Relaxed crystal structures

MgPd2Al (P4/mmm), relaxed in r2SCAN:
{"group": "P4/mmm", "cell": {"a": 3.042, "c": 6.486}, "sites": [["Mg", "1a", 0, 0, 0], ["Pd", "2h", 0.5, 0.5, 0.2718], ["Al", "1b", 0, 0, 0.5]]}

Co3CuAl4 (P4/mmm), relaxed in r2SCAN:
{"group": "P4/mmm", "cell": {"a": 2.841, "c": 11.661}, "sites": [["Co", "1a", 0, 0, 0], ["Co", "2g", 0, 0, 0.2449], ["Cu", "1b", 0, 0, 0.5], ["Al", "2h", 0.5, 0.5, 0.1215], ["Al", "2h", 0.5, 0.5, 0.3637]]}

LiNi4Al3 (P4/mmm), relaxed in r2SCAN:
{"group": "P4/mmm", "cell": {"a": 2.842, "c": 11.395}, "sites": [["Li", "1a", 0, 0, 0], ["Ni", "2h", 0.5, 0.5, 0.1244], ["Ni", "2h", 0.5, 0.5, 0.3738], ["Al", "1b", 0, 0, 0.5], ["Al", "2g", 0, 0, 0.2446]]}

NaNi2Al (P63/mmc), relaxed in r2SCAN:
{"group": "P6_3/mmc", "cell": {"a": 4.087, "c": 10.216}, "sites": [["Na", "2c", "1/3", "2/3", 0.25], ["Ni", "4f", "1/3", "2/3", 0.5233], ["Al", "2a", 0, 0, 0]]}
